Relaxed surfaces of GeTeBi30In32 (P4mm)

Miller indices refer to the conventional cell with roughly a = 9.7 Å, c = 20.6 Å. A slab's termination, or an adsorbate's site, needn't be the most stable one. Unless it was free, the lattice is the bulk crystal's, which may come from another functional.

A (001) slab (30 Bi, 1 Ge, 32 In and 1 Te atoms), relaxed in r2SCAN with the first 40 atoms held:
64
Lattice="9.6991 0 0 0 9.6991 0 0 0 33.8122" pbc="T T F"
Bi 0 0 11.017
Bi 4.85 0 10.999
Bi 0 4.85 10.999
Bi 4.85 4.85 11.006
Bi 2.428 2.428 12.402
Bi 7.271 2.428 12.402
Bi 2.428 7.271 12.402
Bi 7.271 7.271 12.402
In 2.425 0 14.299
In 7.274 0 14.299
In 0 2.425 14.299
In 4.85 2.426 14.298
In 2.426 4.85 14.298
In 7.273 4.85 14.298
In 0 7.274 14.299
In 4.85 7.273 14.298
Bi 0 0 16.187
Bi 4.85 0 16.188
Bi 0 4.85 16.188
Bi 4.85 4.85 16.187
Bi 2.435 2.435 17.62
Bi 7.264 2.435 17.62
Bi 2.435 7.264 17.62
Bi 7.264 7.264 17.62
In 2.431 0 19.488
In 7.268 0 19.488
In 0 2.431 19.488
In 4.85 2.434 19.525
In 2.434 4.85 19.525
In 7.265 4.85 19.525
In 0 7.268 19.488
In 4.85 7.265 19.525
Bi 0 0 21.375
Bi 4.85 0 21.407
Bi 0 4.85 21.407
Bi 4.85 4.85 21.434
Bi 2.379 2.379 22.795
Bi 7.32 2.379 22.795
Bi 2.379 7.32 22.795
Bi 7.32 7.32 22.795
Bi 2.424 2.424 7.228
Bi 7.276 2.424 7.228
Bi 2.424 7.276 7.228
Bi 7.276 7.276 7.228
In 2.421 0 9.068
In 7.278 0 9.068
In 0 2.421 9.068
In 4.85 2.425 9.064
In 2.425 4.85 9.064
In 7.274 4.85 9.064
In 0 7.278 9.068
In 4.85 7.274 9.064
In 4.85 2.274 24.587
In 2.274 4.85 24.587
In 7.425 4.85 24.587
In 4.85 7.425 24.587
In 2.283 0 24.879
In 7.416 0 24.879
In 0 2.283 24.879
In 0 7.416 24.879
Te 4.85 4.85 26.178
Ge 0 0 26.541
Bi 4.85 0 26.572
Bi 0 4.85 26.572

A (001) slab (30 Bi, 1 Ge, 32 In and 1 Te atoms), relaxed in r2SCAN with the first 32 atoms held:
64
Lattice="9.6991 0 0 0 9.6991 0 0 0 33.8122" pbc="T T F"
Ge 0 0 6.021
Bi 4.85 0 5.991
Bi 0 4.85 5.991
Te 4.85 4.85 6.384
In 2.283 0 7.683
In 7.416 0 7.683
In 0 2.283 7.683
In 0 7.416 7.683
In 4.85 2.274 7.976
In 2.274 4.85 7.976
In 7.425 4.85 7.976
In 4.85 7.425 7.976
Bi 2.379 2.379 9.767
Bi 7.32 2.379 9.767
Bi 2.379 7.32 9.767
Bi 7.32 7.32 9.767
Bi 4.85 4.85 11.128
Bi 0 0 11.187
Bi 4.85 0 11.155
Bi 0 4.85 11.155
In 4.85 2.434 13.037
In 2.434 4.85 13.037
In 7.265 4.85 13.037
In 4.85 7.265 13.037
In 2.431 0 13.074
In 7.268 0 13.074
In 0 2.431 13.074
In 0 7.268 13.074
Bi 2.435 2.435 14.942
Bi 7.264 2.435 14.942
Bi 2.435 7.264 14.942
Bi 7.264 7.264 14.942
Bi 0 0 16.58
Bi 4.85 0 16.584
Bi 0 4.85 16.584
Bi 4.85 4.85 16.593
In 2.422 0 18.476
In 7.277 0 18.476
In 0 2.422 18.476
In 4.85 2.421 18.481
In 2.421 4.85 18.481
In 7.278 4.85 18.481
In 0 7.277 18.476
In 4.85 7.278 18.481
Bi 2.422 2.422 20.396
Bi 7.277 2.422 20.396
Bi 2.422 7.277 20.396
Bi 7.277 7.277 20.396
Bi 0 0 21.88
Bi 4.85 0 21.883
Bi 0 4.85 21.883
Bi 4.85 4.85 21.888
In 2.424 0 23.813
In 7.275 0 23.813
In 0 2.424 23.813
In 4.85 2.424 23.811
In 2.424 4.85 23.811
In 7.275 4.85 23.811
In 0 7.275 23.813
In 4.85 7.275 23.811
Bi 2.425 2.425 25.65
Bi 7.274 2.425 25.65
Bi 2.425 7.274 25.65
Bi 7.274 7.274 25.65

A (001) slab (30 Bi, 1 Ge, 32 In and 1 Te atoms), relaxed in r2SCAN with the first 32 atoms held:
64
Lattice="9.6991 0 0 0 9.6991 0 0 0 33.8122" pbc="T T F"
Bi 2.424 2.424 5.978
Bi 7.276 2.424 5.978
Bi 2.424 7.276 5.978
Bi 7.276 7.276 5.978
In 2.421 0 7.818
In 7.278 0 7.818
In 0 2.421 7.818
In 4.85 2.425 7.814
In 2.425 4.85 7.814
In 7.274 4.85 7.814
In 0 7.278 7.818
In 4.85 7.274 7.814
Bi 4.85 0 9.749
Bi 0 4.85 9.749
Bi 0 0 9.767
Bi 4.85 4.85 9.756
Bi 2.428 2.428 11.152
Bi 7.271 2.428 11.152
Bi 2.428 7.271 11.152
Bi 7.271 7.271 11.152
In 2.425 0 13.049
In 7.274 0 13.049
In 0 2.425 13.049
In 4.85 2.426 13.048
In 2.426 4.85 13.048
In 7.273 4.85 13.048
In 0 7.274 13.049
In 4.85 7.273 13.048
Bi 0 0 14.937
Bi 4.85 0 14.938
Bi 0 4.85 14.938
Bi 4.85 4.85 14.937
Bi 2.436 2.436 16.542
Bi 7.263 2.436 16.542
Bi 2.436 7.263 16.542
Bi 7.263 7.263 16.542
In 2.427 0 18.404
In 7.272 0 18.404
In 0 2.427 18.404
In 4.85 2.433 18.442
In 2.433 4.85 18.442
In 7.266 4.85 18.442
In 0 7.272 18.404
In 4.85 7.266 18.442
Bi 0 0 20.311
Bi 4.85 0 20.323
Bi 0 4.85 20.323
Bi 4.85 4.85 20.36
Bi 2.382 2.382 21.818
Bi 7.317 2.382 21.818
Bi 2.382 7.317 21.818
Bi 7.317 7.317 21.818
In 4.85 2.276 23.587
In 2.276 4.85 23.587
In 7.423 4.85 23.587
In 4.85 7.423 23.587
In 2.286 0 23.885
In 7.413 0 23.885
In 0 2.286 23.885
In 0 7.413 23.885
Te 4.85 4.85 25.186
Ge 0 0 25.54
Bi 4.85 0 25.575
Bi 0 4.85 25.575
